Relaxed point defects in NaMg4Al5BeZn5Li4Te20 (I-4)

Each is one defect in a periodic cell, named by the atoms that it adds and removes. Nearby atoms may have rearranged, and its site needn't be the most stable one. Unless it was free, the lattice is the bulk crystal's, which may come from another functional.

One Al vacancy (Al9Be2Li8Mg8Na2Te40Zn10, charge -3), relaxed in r2SCAN:
79
Lattice="0 0 12.1337 14.1511 0 0 0 14.1511 0" pbc="T T T"
Al 4.314 1.348 0.018
Al 7.075 7.078 -0.001
Al 9.838 12.806 0.019
Na 0.003 14.149 0.004
Mg 2.829 5.597 0.098
Mg 11.321 8.557 0.098
Te 10.723 3.606 1.44
Te 3.427 10.547 1.439
Te 2.41 0.702 1.595
Te 6.373 2.091 1.559
Te 5.111 6.31 1.591
Te 9.038 7.844 1.591
Te 7.778 12.064 1.56
Te 11.742 13.455 1.592
Te 0.562 5.08 1.655
Te 13.59 9.073 1.652
Zn 11.411 1.525 2.995
Be 0.003 7.078 3.026
Zn 2.737 12.629 2.996
Zn 7.075 0.001 3.139
Li 1.272 2.757 3.087
Zn 5.669 4.179 3.145
Li 9.918 5.656 3.056
Li 4.239 8.5 3.055
Zn 8.48 9.976 3.145
Li 12.886 11.399 3.082
Te 12.167 6.517 4.414
Te 1.99 7.639 4.411
Te 9.212 0.721 4.537
Te 7.827 4.669 4.516
Te 6.327 9.481 4.523
Te 4.939 13.432 4.538
Te 13.356 1.895 4.573
Te 3.497 3.641 4.559
Te 10.656 10.514 4.551
Te 0.793 12.262 4.58
Mg 12.7 4.141 5.876
Mg 1.454 10.012 5.874
Al 2.722 5.692 6.036
Al 11.429 8.466 6.035
Al 8.462 2.723 6.098
Na 7.079 7.073 6.064
Al 5.69 11.431 6.098
Mg 4.14 1.453 6.259
Mg 10.012 12.699 6.255
Te 1.893 0.797 7.557
Te 10.512 3.499 7.577
Te 0.719 4.94 7.596
Te 4.672 6.331 7.611
Te 9.481 7.829 7.614
Te 13.432 9.215 7.594
Te 3.639 10.657 7.575
Te 12.258 13.359 7.552
Te 6.513 1.989 7.721
Te 7.638 12.167 7.72
Li 11.399 1.27 9.047
Zn 9.975 5.673 8.988
Zn 0 7.077 8.993
Zn 4.177 8.486 8.988
Li 2.759 12.885 9.046
Be 7.078 0.002 9.106
Zn 1.523 2.739 9.141
Li 5.654 4.241 9.074
Li 8.499 9.918 9.077
Zn 12.628 11.415 9.134
Te 9.074 0.562 10.478
Te 13.454 2.407 10.545
Te 7.842 5.116 10.54
Te 6.309 9.042 10.541
Te 0.7 11.744 10.536
Te 5.08 13.593 10.477
Te 12.063 6.373 10.573
Te 2.089 7.78 10.572
Te 3.607 3.43 10.691
Te 10.547 10.726 10.692
Mg 8.556 2.832 12.032
Mg 5.595 11.325 12.034
Al 12.806 4.314 12.116
Al 1.346 9.839 12.112

One Al vacancy (Al9Be2Li8Mg8Na2Te40Zn10, charge -2, atomic moments summing to 0.6 μB), relaxed in r2SCAN:
79
Lattice="0 0 12.1337 14.1511 0 0 0 14.1511 0" pbc="T T T"
Al 4.294 1.341 0.006
Al 7.076 7.076 -0.001
Al 9.852 12.812 0.01
Na 0.006 14.148 0.001
Mg 2.824 5.571 0.07
Mg 11.326 8.576 0.097
Te 6.361 2.091 1.535
Te 10.753 3.576 1.479
Te 3.402 10.577 1.48
Te 7.787 12.065 1.54
Te 2.396 0.715 1.607
Te 5.098 6.297 1.565
Te 9.042 7.852 1.58
Te 11.755 13.454 1.603
Te 0.564 5.079 1.652
Te 13.59 9.098 1.674
Li 9.91 5.659 3.039
Be 0.001 7.083 3.021
Li 4.244 8.491 3.039
Zn 2.787 12.688 3.04
Zn 7.082 0.004 3.089
Zn 11.38 1.474 3.055
Li 1.305 2.774 3.092
Zn 5.678 4.184 3.118
Zn 8.474 9.976 3.126
Li 12.833 11.413 3.109
Te 12.156 6.529 4.394
Te 1.994 7.636 4.401
Te 9.191 0.715 4.546
Te 3.508 3.664 4.548
Te 7.823 4.671 4.504
Te 6.327 9.478 4.51
Te 4.97 13.436 4.538
Te 13.377 1.93 4.608
Te 10.639 10.511 4.561
Te 0.81 12.242 4.628
Mg 12.673 4.193 5.889
Mg 1.478 9.957 5.921
Al 2.737 5.705 6.038
Al 11.416 8.457 6.035
Al 8.458 2.738 6.095
Na 7.081 7.073 6.064
Al 5.704 11.417 6.096
Mg 4.209 1.488 6.2
Mg 9.971 12.684 6.249
Te 1.953 0.78 7.52
Te 12.257 13.347 7.515
Te 10.507 3.51 7.576
Te 0.71 4.968 7.584
Te 4.676 6.331 7.624
Te 9.481 7.826 7.625
Te 13.432 9.187 7.596
Te 3.657 10.642 7.579
Te 6.522 1.996 7.729
Te 7.63 12.16 7.737
Li 11.389 1.294 9.02
Zn 9.972 5.677 9.007
Zn -0.001 7.077 9.045
Zn 4.181 8.475 9.012
Li 2.75 12.818 9.044
Be 7.071 0.002 9.111
Zn 1.44 2.784 9.073
Li 5.659 4.243 9.09
Li 8.493 9.91 9.093
Zn 12.66 11.374 9.097
Te 9.08 0.563 10.471
Te 13.436 2.39 10.528
Te 0.696 11.748 10.53
Te 5.061 13.589 10.468
Te 3.563 3.39 10.635
Te 7.852 5.105 10.559
Te 12.061 6.365 10.596
Te 2.09 7.791 10.594
Te 6.3 9.048 10.559
Te 10.568 10.744 10.668
Mg 8.579 2.826 12.049
Mg 5.575 11.327 12.048
Al 12.81 4.299 12.123
Al 1.341 9.855 12.127

One interstitial Te atom (Al10Be2Li8Mg8Na2Te41Zn10, charge -2), loosely relaxed in r2SCAN:
81
Lattice="0 0 12.1337 14.1511 0 0 0 14.1511 0" pbc="T T T"
Mg 5.568 11.237 0.041
Al 9.851 12.719 0.048
Na 0.007 0.005 0.072
Mg 2.921 5.54 0.129
Mg 11.322 8.621 0.069
Al 1.349 9.861 0.066
Te 10.837 3.418 1.294
Te 6.472 2.083 1.45
Te 9.052 7.94 1.498
Te 2.434 0.773 1.597
Te 0.546 5.165 1.575
Te 5.201 6.24 1.635
Te 3.374 10.569 1.61
Te 7.79 12.021 1.605
Te 11.765 13.355 1.623
Te 13.561 9.117 1.681
Li 10.59 5.865 2.455
Li 0.984 2.778 2.786
Zn 6.597 4.361 2.944
Zn 11.111 1.322 3.001
Zn 2.901 12.796 3.026
Zn 7.031 0.016 3.059
Be 0.095 7.161 3.052
Li 4.318 8.438 3.085
Li 12.737 11.324 3.099
Zn 8.446 9.938 3.176
Te 8.869 4.899 4.083
Te 12.324 6.576 4.444
Te 2.031 7.739 4.433
Te 13.175 1.959 4.519
Te 0.752 12.23 4.527
Te 9.057 0.757 4.578
Te 6.358 9.375 4.605
Te 10.623 10.507 4.607
Te 4.961 13.449 4.601
Te 2.54 3.614 4.702
Te 5.838 3.693 5.31
Na 7.045 6.624 5.779
Al 8.254 2.994 5.932
Mg 12.583 4.255 6.048
Mg 1.449 9.959 6.017
Al 14.123 0.06 6.089
Al 2.542 5.721 6.089
Al 11.357 8.428 6.065
Al 5.701 11.367 6.109
Mg 4.227 1.676 6.176
Mg 9.831 12.708 6.18
Te 9.344 7.753 7.522
Te 10.368 3.497 7.595
Te 4.567 6.395 7.611
Te 13.384 9.196 7.646
Te 3.622 10.685 7.607
Te 12.145 13.398 7.638
Te 1.971 0.747 7.667
Te 0.577 5.07 7.76
Te 7.632 12.013 7.782
Te 6.577 1.692 7.983
Li 5.679 4.154 8.861
Zn 9.895 5.681 8.983
Zn 4.113 8.481 9.03
Li 11.318 1.431 9.126
Zn 1.441 2.902 9.135
Li 8.457 9.771 9.093
Zn 14.083 7.128 9.237
Zn 12.74 11.312 9.178
Li 2.825 12.769 9.178
Be 7.082 13.943 9.266
Te 9.132 0.415 10.496
Te 13.488 2.349 10.525
Te 7.79 5.108 10.522
Te 3.618 3.415 10.604
Te 11.946 6.376 10.625
Te 6.244 9.041 10.578
Te 10.571 10.724 10.598
Te 0.722 11.776 10.6
Te 5.064 13.474 10.623
Te 2.084 7.805 10.692
Mg 8.601 2.779 11.884
Al 12.846 4.306 12.039
Al 4.361 1.378 12.127
Al 7.065 7.072 12.118

One interstitial Te atom (Al10Be2Li8Mg8Na2Te41Zn10, charge -1, atomic moments summing to 0.6 μB), loosely relaxed in r2SCAN:
81
Lattice="0 0 12.1337 14.1511 0 0 0 14.1511 0" pbc="T T T"
Mg 5.57 11.258 0.004
Al 9.853 12.742 0.036
Na 0.01 0.006 0.083
Mg 2.902 5.567 0.095
Mg 11.317 8.624 0.081
Al 1.344 9.847 0.07
Te 6.515 2.032 1.374
Te 10.843 3.468 1.357
Te 9.04 7.938 1.515
Te 2.466 0.751 1.594
Te 0.573 5.153 1.603
Te 5.186 6.27 1.587
Te 3.39 10.554 1.588
Te 7.791 12.018 1.578
Te 11.756 13.383 1.631
Te 13.562 9.096 1.694
Li 10.493 5.881 2.541
Zn 6.526 4.307 2.746
Li 1.125 2.778 2.795
Zn 11.165 1.36 3.013
Zn 2.911 12.764 3.014
Zn 7.067 14.149 3.036
Be 0.067 7.133 3.065
Li 4.308 8.441 3.107
Li 12.742 11.328 3.08
Zn 8.449 9.952 3.176
Te 8.697 4.81 4.126
Te 2.016 7.703 4.45
Te 13.254 1.978 4.527
Te 12.282 6.547 4.458
Te 0.764 12.217 4.514
Te 9.082 0.743 4.57
Te 6.362 9.39 4.602
Te 10.635 10.494 4.592
Te 4.986 13.434 4.577
Te 2.615 3.573 4.856
Te 5.681 3.723 5.094
Na 7.016 6.68 5.813
Al 8.178 2.889 5.966
Mg 1.448 9.951 6.019
Al 14.147 0.035 6.093
Mg 12.551 4.239 6.064
Al 11.354 8.429 6.071
Al 5.712 11.37 6.116
Mg 4.253 1.544 6.227
Al 2.524 5.77 6.187
Mg 9.863 12.687 6.164
Te 9.347 7.755 7.53
Te 10.333 3.489 7.575
Te 4.583 6.388 7.645
Te 13.381 9.197 7.645
Te 3.628 10.678 7.599
Te 12.158 13.395 7.627
Te 1.963 0.708 7.712
Te 0.539 5.06 7.787
Te 7.646 12.073 7.765
Te 6.55 1.804 7.939
Li 5.663 4.214 8.99
Zn 9.905 5.679 8.98
Zn 4.129 8.498 9.043
Li 11.334 1.435 9.087
Li 8.483 9.811 9.073
Zn 1.413 2.88 9.152
Zn 14.057 7.146 9.246
Zn 12.747 11.316 9.184
Li 2.82 12.733 9.202
Be 7.115 14.015 9.221
Te 9.159 0.444 10.467
Te 13.458 2.351 10.547
Te 7.815 5.117 10.54
Te 3.589 3.411 10.611
Te 11.947 6.371 10.643
Te 6.272 9.066 10.552
Te 10.578 10.737 10.605
Te 0.718 11.77 10.617
Te 5.09 13.5 10.557
Te 2.076 7.812 10.67
Mg 8.668 2.8 11.88
Al 4.363 1.365 12.095
Al 12.856 4.312 12.07
Al 7.074 7.101 12.097

One interstitial Mg atom (Al10Be2Li8Mg9Na2Te40Zn10, charge +1, atomic moments summing to 0.4 μB), relaxed in r2SCAN:
81
Lattice="0 0 12.1337 14.1511 0 0 0 14.1511 0" pbc="T T T"
Al 12.8 4.292 0.042
Al 7.093 7.067 0.014
Al 1.339 9.834 0.029
Na 14.131 14.095 0.012
Mg 2.841 5.539 0.106
Mg 11.312 8.571 0.083
Te 2.382 0.765 1.513
Te 6.383 2.085 1.493
Te 10.745 3.56 1.524
Te 3.387 10.628 1.489
Te 7.787 12.052 1.527
Te 5.115 6.277 1.565
Te 9.072 7.81 1.59
Te 11.735 13.404 1.573
Te 0.566 5.081 1.68
Te 13.57 9.086 1.675
Li 4.254 8.5 2.868
Zn 2.866 12.81 2.925
Zn 7.103 0.017 3.021
Zn 11.264 1.387 2.962
Li 1.381 2.8 3.005
Be 14.066 7.059 2.971
Zn 8.598 9.974 3.027
Li 12.732 11.346 3.021
Zn 5.697 4.147 3.066
Li 9.922 5.643 3.075
Te 12.164 6.502 4.431
Te 1.988 7.711 4.431
Te 9.182 0.705 4.539
Te 13.36 1.995 4.496
Te 3.518 3.618 4.49
Te 7.82 4.634 4.47
Te 6.35 9.467 4.484
Te 0.756 12.248 4.464
Te 4.972 13.462 4.491
Te 10.671 10.477 4.589
Mg 12.635 4.226 6.005
Al 2.67 5.608 6.015
Mg 4.266 8.471 5.978
Mg 1.331 10.026 6.002
Al 14.13 0.039 6.07
Mg 4.227 1.489 6.133
Al 8.436 2.736 6.086
Na 7.233 6.981 6.075
Al 11.408 8.423 6.063
Al 5.74 11.486 6.062
Mg 9.926 12.662 6.15
Te 1.966 0.792 7.63
Te 10.469 3.498 7.59
Te 0.677 4.955 7.642
Te 4.636 6.335 7.649
Te 3.651 10.667 7.601
Te 12.176 13.381 7.643
Te 6.499 1.973 7.703
Te 9.501 7.826 7.676
Te 13.41 9.164 7.653
Te 7.65 12.159 7.725
Zn 9.967 5.667 9.039
Be 7.082 0.004 9.093
Li 11.34 1.403 9.127
Li 5.735 4.19 9.102
Zn 14.111 7.048 9.142
Li 8.488 9.908 9.083
Zn 1.385 2.862 9.21
Zn 4.176 8.464 9.226
Zn 12.724 11.284 9.192
Li 2.78 12.846 9.192
Te 9.069 0.566 10.454
Te 5.092 13.581 10.455
Te 13.414 2.361 10.6
Te 3.587 3.419 10.6
Te 7.849 5.107 10.561
Te 12.027 6.335 10.644
Te 6.341 9.068 10.604
Te 10.564 10.745 10.638
Te 0.736 11.734 10.55
Te 2.061 7.758 10.657
Mg 8.6 2.838 12.034
Al 4.334 1.36 12.088
Mg 5.582 11.337 12.058
Al 9.82 12.807 12.108

One interstitial Zn atom (Al10Be2Li8Mg8Na2Te40Zn11, charge +2), relaxed in r2SCAN:
81
Lattice="0 0 12.1337 14.1511 0 0 0 14.1511 0" pbc="T T T"
Mg 2.691 5.565 0.041
Mg 11.436 8.648 0.043
Mg 5.561 11.373 -0.001
Na 14.15 0.036 0.089
Al 4.319 1.409 0.072
Al 12.758 4.358 0.06
Al 1.365 9.865 0.057
Al 9.81 12.812 0.068
Te 5.026 6.277 1.486
Te 9.104 7.926 1.484
Te 6.375 2.145 1.644
Te 10.717 3.6 1.564
Te 3.401 10.624 1.568
Te 7.756 12.08 1.637
Te 11.733 13.442 1.643
Te 2.398 0.795 1.658
Te 0.518 5.121 1.714
Te 13.605 9.106 1.713
Zn 11.286 1.442 3.016
Zn 2.833 12.784 3.018
Zn 7.067 0.038 3.142
Li 1.382 2.874 3.071
Li 9.946 5.684 3.112
Be 14.142 7.114 3.084
Li 4.185 8.526 3.095
Li 12.741 11.363 3.062
Zn 5.64 4.207 3.175
Zn 8.488 10.009 3.156
Na 7.062 7.104 3.254
Te 12.156 6.526 4.474
Te 1.977 7.694 4.473
Te 9.153 0.843 4.601
Te 13.377 2.015 4.552
Te 3.51 3.688 4.624
Te 10.615 10.532 4.61
Te 0.743 12.209 4.557
Te 4.973 13.376 4.594
Te 7.729 4.846 4.783
Te 6.405 9.372 4.777
Al 14.132 0.036 6.119
Mg 12.735 4.271 6.067
Al 2.831 5.781 6.059
Al 11.303 8.445 6.053
Mg 1.394 9.949 6.062
Mg 4.229 1.467 6.2
Mg 9.884 12.739 6.202
Al 8.451 2.775 6.276
Zn 7.071 7.121 6.306
Al 5.673 11.441 6.273
Te 4.858 6.459 7.618
Te 9.277 7.77 7.62
Te 1.959 0.795 7.683
Te 10.533 3.53 7.667
Te 0.834 5.031 7.659
Te 13.293 9.194 7.655
Te 3.591 10.684 7.665
Te 12.153 13.42 7.682
Te 6.484 2.003 7.811
Te 7.639 12.198 7.821
Li 5.667 4.283 9.115
Zn 9.924 5.669 9.089
Zn 14.133 7.11 9.101
Zn 4.195 8.543 9.096
Li 8.453 9.927 9.139
Be 7.061 0.029 9.211
Li 11.335 1.4 9.23
Zn 1.403 2.888 9.226
Zn 12.721 11.334 9.225
Li 2.795 12.817 9.224
Te 9.05 0.581 10.562
Te 13.422 2.436 10.63
Te 7.832 5.089 10.598
Te 12.033 6.391 10.601
Te 2.086 7.824 10.604
Te 6.286 9.124 10.61
Te 0.706 11.785 10.621
Te 5.073 13.632 10.57
Te 3.579 3.429 10.659
Te 10.551 10.787 10.667
Mg 8.567 2.843 12.122
Al 7.063 7.103 12.072

One interstitial Zn atom (Al10Be2Li8Mg8Na2Te40Zn11, charge +1, atomic moments summing to 0.4 μB), relaxed in r2SCAN:
81
Lattice="0 0 12.1337 14.1511 0 0 0 14.1511 0" pbc="T T T"
Mg 11.413 8.639 0.045
Na 14.149 0.027 0.055
Al 4.321 1.41 0.064
Al 12.759 4.355 0.076
Mg 2.715 5.576 0.061
Al 1.362 9.86 0.078
Al 9.81 12.809 0.057
Te 5.038 6.289 1.518
Te 9.097 7.93 1.509
Te 2.379 0.8 1.626
Te 6.373 2.146 1.628
Te 10.723 3.578 1.581
Te 3.399 10.634 1.585
Te 7.761 12.073 1.624
Te 11.75 13.421 1.619
Te 0.526 5.122 1.726
Te 13.587 9.102 1.724
Zn 11.277 1.399 3.023
Zn 2.849 12.818 3.024
Zn 7.069 0.033 3.122
Li 1.388 2.868 3.08
Li 9.926 5.656 3.138
Be 14.138 7.114 3.101
Li 4.209 8.556 3.135
Li 12.737 11.359 3.079
Zn 5.686 4.198 3.203
Zn 8.452 10.021 3.196
Na 7.075 7.106 3.33
Te 12.156 6.503 4.485
Te 1.972 7.716 4.481
Te 9.197 0.678 4.587
Te 13.375 2.006 4.551
Te 3.501 3.732 4.613
Te 10.629 10.492 4.616
Te 0.75 12.217 4.556
Te 4.935 13.541 4.582
Te 7.768 4.728 4.788
Te 6.365 9.49 4.78
Al 14.137 0.036 6.123
Mg 12.716 4.253 6.079
Al 2.834 5.809 6.077
Al 11.289 8.41 6.076
Mg 1.411 9.967 6.077
Mg 4.229 1.562 6.221
Al 8.471 2.659 6.202
Zn 7.058 7.11 6.164
Al 5.65 11.555 6.196
Mg 9.894 12.654 6.225
Te 10.516 3.511 7.65
Te 4.857 6.48 7.616
Te 9.259 7.753 7.61
Te 1.962 0.806 7.689
Te 0.822 5.035 7.659
Te 13.302 9.183 7.656
Te 3.607 10.71 7.652
Te 12.161 13.413 7.687
Te 6.502 2.006 7.823
Te 7.614 12.215 7.82
Li 5.67 4.301 9.099
Zn 9.911 5.669 9.055
Zn 14.134 7.109 9.126
Zn 4.198 8.555 9.075
Li 8.447 9.924 9.101
Be 7.06 0.034 9.208
Li 11.333 1.412 9.214
Zn 1.398 2.898 9.232
Zn 12.727 11.321 9.223
Li 2.796 12.811 9.219
Te 9.057 0.585 10.559
Te 13.416 2.438 10.632
Te 7.831 5.1 10.602
Te 12.024 6.38 10.61
Te 2.091 7.829 10.619
Te 6.291 9.12 10.607
Te 10.545 10.781 10.65
Te 0.71 11.772 10.625
Te 5.072 13.626 10.574
Te 3.582 3.44 10.658
Mg 8.568 2.854 12.118
Al 7.065 7.11 12.091
Mg 5.56 11.361 12.132

One interstitial Be atom (Al10Be3Li8Mg8Na2Te40Zn10, charge +1, atomic moments summing to 0.4 μB), relaxed in r2SCAN:
81
Lattice="0 0 12.1337 14.1511 0 0 0 14.1511 0" pbc="T T T"
Al 12.828 4.295 0.022
Al 9.837 12.782 0.022
Mg 2.858 5.529 0.131
Al 7.098 7.066 0.065
Mg 11.3 8.56 0.095
Al 1.352 9.824 0.056
Te 2.401 0.769 1.513
Te 6.382 2.103 1.531
Te 10.78 3.552 1.513
Te 3.402 10.599 1.528
Te 5.109 6.303 1.612
Te 9.058 7.838 1.641
Te 7.801 12.029 1.603
Te 11.772 13.394 1.593
Te 0.573 5.057 1.677
Te 13.565 9.051 1.666
Zn 2.865 12.801 2.93
Zn 7.12 0.025 3.044
Zn 11.3 1.388 2.973
Li 1.403 2.798 3.023
Be 14.088 7.033 3.015
Li 4.157 8.465 3.033
Li 12.783 11.321 3.034
Zn 5.686 4.173 3.105
Li 9.927 5.63 3.055
Zn 8.567 9.959 3.188
Te 12.146 6.471 4.442
Te 1.923 7.653 4.364
Te 13.398 1.964 4.523
Te 7.84 4.614 4.474
Te 6.2 9.509 4.537
Te 0.812 12.183 4.517
Te 4.972 13.502 4.51
Te 9.213 0.707 4.553
Te 3.513 3.665 4.557
Te 10.715 10.465 4.629
Na 7.352 7.083 5.903
Mg 12.682 4.216 6.024
Al 2.698 5.731 5.97
Mg 1.538 9.908 5.981
Al 8.468 2.736 6.109
Al 11.455 8.398 6.096
Al 5.757 11.558 6.095
Al 0.02 14.148 6.09
Mg 4.258 1.527 6.178
Mg 9.976 12.669 6.165
Be 4.6 8.731 6.262
Te 4.726 6.592 7.443
Te 2.005 0.772 7.649
Te 10.5 3.5 7.611
Te 0.768 4.972 7.624
Te 13.487 9.178 7.622
Te 3.737 10.649 7.635
Te 6.53 2.017 7.748
Te 9.522 7.833 7.694
Te 7.682 12.193 7.735
Te 12.212 13.376 7.676
Li 5.759 4.346 9.038
Be 7.107 0.03 9.125
Zn 9.986 5.674 9.056
Zn 0.008 7.068 9.108
Li 8.493 9.916 9.085
Li 11.354 1.398 9.152
Zn 1.441 2.869 9.204
Zn 12.753 11.257 9.202
Li 2.821 12.839 9.23
Zn 4.217 8.468 9.267
Te 9.089 0.559 10.509
Te 5.128 13.581 10.49
Te 13.453 2.377 10.57
Te 3.641 3.447 10.583
Te 7.875 5.124 10.597
Te 12.075 6.347 10.624
Te 6.361 9.067 10.632
Te 10.574 10.741 10.647
Te 0.761 11.715 10.561
Te 2.1 7.755 10.659
Al 4.36 1.379 12.095
Mg 8.602 2.841 12.066
Mg 5.593 11.335 12.108
Na -0.001 14.105 12.117

One interstitial Al atom (Al11Be2Li8Mg8Na2Te40Zn10, charge +3), loosely relaxed in r2SCAN:
81
Lattice="0 0 12.1337 14.1511 0 0 0 14.1511 0" pbc="T T T"
Al 12.802 4.263 0.002
Al 7.086 7.031 0.01
Mg 11.28 8.548 0.001
Al 1.325 9.837 0.003
Na 14.144 14.059 0.005
Mg 2.865 5.526 0.097
Te 2.37 0.798 1.528
Te 6.358 2.082 1.523
Te 10.768 3.559 1.51
Te 3.341 10.63 1.495
Te 5.12 6.271 1.576
Te 9.081 7.754 1.579
Te 13.516 9.123 1.63
Te 7.749 12.03 1.561
Te 11.732 13.381 1.562
Te 0.573 5.073 1.653
Be 13.776 7.009 2.697
Li 4.29 8.517 2.82
Zn 11.269 1.378 2.927
Zn 8.75 9.975 2.86
Zn 2.82 12.823 2.919
Li 1.375 2.82 3.047
Zn 7.094 0.025 3.054
Zn 5.706 4.154 3.091
Li 9.954 5.599 3.096
Li 12.689 11.356 3.056
Te 12.211 6.493 4.447
Te 9.188 0.709 4.523
Te 13.361 1.962 4.474
Te 3.51 3.681 4.543
Te 7.836 4.614 4.467
Te 0.738 12.229 4.474
Te 4.932 13.484 4.496
Te 2.182 7.765 4.585
Te 6.271 9.523 4.553
Te 10.604 10.477 4.605
Na 7.358 7.041 5.941
Mg 12.665 4.169 6
Al 4.305 8.539 5.972
Al 14.108 0.027 6.075
Al 8.455 2.724 6.093
Al 2.713 5.61 6.089
Al 11.38 8.415 6.059
Mg 1.277 10.074 6.068
Al 5.746 11.594 6.102
Mg 4.23 1.519 6.162
Mg 9.911 12.702 6.16
Te 1.962 0.784 7.607
Te 10.493 3.475 7.592
Te 0.723 4.947 7.642
Te 4.759 6.475 7.555
Te 3.684 10.569 7.574
Te 6.513 1.972 7.708
Te 9.509 7.804 7.699
Te 13.365 9.169 7.655
Te 12.157 13.392 7.654
Te 7.648 12.174 7.757
Zn 9.985 5.629 9.03
Be 7.074 0.02 9.123
Li 5.81 4.147 9.146
Zn 14.114 7.052 9.098
Li 8.465 9.89 9.051
Li 11.33 1.396 9.168
Zn 1.414 2.832 9.214
Zn 12.667 11.296 9.191
Zn 4.185 8.429 9.338
Li 2.726 12.964 9.283
Te 9.05 0.562 10.494
Te 0.72 11.701 10.499
Te 5.088 13.571 10.475
Te 13.446 2.336 10.589
Te 3.61 3.424 10.58
Te 7.88 5.094 10.578
Te 12.063 6.312 10.604
Te 6.347 9.06 10.616
Te 10.514 10.743 10.62
Te 2.046 7.739 10.651
Al 4.328 1.363 12.1
Mg 8.592 2.826 12.076
Mg 5.54 11.326 12.074
Al 9.806 12.792 12.12

Te in place of one Na atom (Al10Be2Li8Mg8NaTe41Zn10, charge +1), loosely relaxed in r2SCAN:
80
Lattice="0 0 12.1337 14.1511 0 0 0 14.1511 0" pbc="T T T"
Al 12.764 4.442 0.069
Mg 2.862 5.593 0.064
Mg 11.3 8.592 0.088
Te 14.008 0.826 0.483
Te 6.37 2.092 1.524
Te 10.743 3.568 1.509
Te 3.423 10.516 1.487
Te 7.839 12.044 1.533
Te 5.111 6.282 1.568
Te 9.05 7.83 1.565
Te 13.591 9.019 1.646
Te 11.677 13.442 1.563
Te 2.622 0.775 1.682
Te 0.592 5.088 1.652
Li 12.809 11.292 2.948
Zn 11.229 1.442 3.034
Li 1.311 2.811 2.989
Be 0.006 7.065 3.046
Zn 2.883 12.611 2.969
Zn 7.077 14.134 3.02
Zn 5.662 4.182 3.116
Li 9.902 5.678 3.062
Li 4.267 8.444 3.064
Zn 8.492 9.927 3.114
Te 12.174 6.486 4.414
Te 1.993 7.632 4.41
Te 13.361 1.957 4.533
Te 3.47 3.657 4.535
Te 7.823 4.637 4.482
Te 6.345 9.463 4.49
Te 10.688 10.474 4.516
Te 0.762 12.156 4.486
Te 4.969 13.402 4.502
Te 9.161 0.686 4.552
Mg 12.638 4.23 6.002
Al 2.768 5.711 6.036
Na 7.077 7.045 6.022
Al 11.425 8.427 6.038
Mg 1.508 9.895 5.991
Mg 4.228 1.476 6.099
Al 8.422 2.733 6.094
Al 5.713 11.375 6.082
Mg 9.935 12.608 6.14
Al 14.146 14.123 6.073
Te 1.997 0.697 7.63
Te 10.478 3.484 7.596
Te 0.719 4.955 7.598
Te 4.693 6.324 7.61
Te 9.471 7.809 7.587
Te 13.455 9.166 7.606
Te 3.662 10.648 7.584
Te 12.198 13.319 7.637
Te 6.481 1.97 7.701
Te 7.648 12.141 7.697
Li 5.699 4.251 9.045
Zn 9.94 5.69 9
Zn 4.205 8.462 8.995
Li 8.455 9.867 9.044
Be 7.06 14.125 9.047
Li 11.287 1.306 9.062
Zn 1.533 2.856 9.052
Zn 0.016 7.073 9.099
Zn 12.823 11.238 9.213
Li 2.728 12.664 9.21
Te 9.032 0.581 10.441
Te 5.088 13.521 10.433
Te 13.389 2.567 10.457
Te 7.85 5.103 10.55
Te 6.304 9.032 10.549
Te 3.59 3.397 10.608
Te 12.03 6.394 10.575
Te 2.119 7.778 10.571
Te 10.57 10.723 10.573
Te 0.661 11.804 10.733
Al 4.423 1.333 12.016
Mg 8.566 2.854 12.041
Al 9.784 12.766 11.999
Al 7.076 7.07 12.127
Al 1.348 9.797 12.123
Mg 5.609 11.28 12.06

Te in place of one Na atom (Al10Be2Li8Mg8NaTe41Zn10, charge +3), relaxed in r2SCAN:
80
Lattice="0 0 12.1337 14.1511 0 0 0 14.1511 0" pbc="T T T"
Al 12.76 4.37 0.125
Mg 2.845 5.649 0.059
Mg 11.291 8.496 0.064
Al 1.382 9.771 0.132
Te 10.696 3.565 1.515
Te 3.443 10.582 1.521
Te 2.402 0.726 1.605
Te 6.238 2.099 1.554
Te 5.09 6.316 1.561
Te 9.044 7.836 1.566
Te 7.887 12.053 1.551
Te 11.734 13.423 1.598
Te 0.584 5.105 1.655
Te 13.552 9.041 1.656
Zn 7.067 0.001 2.986
Li 1.35 2.897 3.049
Zn 11.259 1.516 3.05
Zn 5.642 4.247 3.133
Li 9.89 5.699 3.073
Be 14.146 7.073 3.068
Li 4.26 8.448 3.085
Zn 8.49 9.908 3.135
Li 12.785 11.249 3.054
Zn 2.878 12.634 3.052
Te 12.157 6.52 4.414
Te 1.982 7.629 4.415
Te 9.173 0.69 4.496
Te 13.389 1.986 4.511
Te 7.815 4.656 4.473
Te 6.33 9.482 4.491
Te 0.749 12.16 4.514
Te 4.964 13.455 4.496
Te 3.48 3.66 4.551
Te 10.655 10.487 4.555
Mg 12.626 4.263 5.987
Na 7.077 7.064 6.047
Mg 1.51 9.883 5.991
Mg 4.249 1.511 6.131
Al 8.428 2.743 6.062
Al 2.74 5.71 6.054
Al 11.394 8.435 6.054
Al 5.708 11.404 6.065
Mg 9.885 12.636 6.135
Al 14.144 14.148 6.066
Te 1.978 0.756 7.619
Te 10.473 3.494 7.561
Te 0.683 4.976 7.616
Te 4.666 6.326 7.63
Te 9.473 7.818 7.634
Te 13.448 9.175 7.618
Te 3.662 10.653 7.567
Te 12.157 13.396 7.622
Te 6.509 1.982 7.7
Te 7.623 12.166 7.705
Li 5.697 4.254 9.045
Zn 9.9 5.658 8.989
Zn 4.245 8.488 8.987
Li 8.448 9.896 9.041
Be 7.068 0 9.053
Li 11.243 1.372 9.065
Zn 1.483 2.891 9.073
Zn 14.143 7.075 9.129
Zn 12.639 11.258 9.072
Li 2.894 12.781 9.066
Te 9.037 0.597 10.463
Te 13.394 2.436 10.511
Te 0.733 11.711 10.52
Te 5.1 13.549 10.467
Te 3.55 3.438 10.597
Te 7.829 5.097 10.561
Te 12.04 6.274 10.568
Te 2.099 7.878 10.564
Te 6.314 9.049 10.555
Te 10.583 10.706 10.604
Al 4.346 1.373 11.987
Al 9.783 12.773 11.987
Mg 8.477 2.848 12.067
Al 7.071 7.074 12.128
Mg 5.656 11.292 12.062
Te 14.144 14.136 12.109
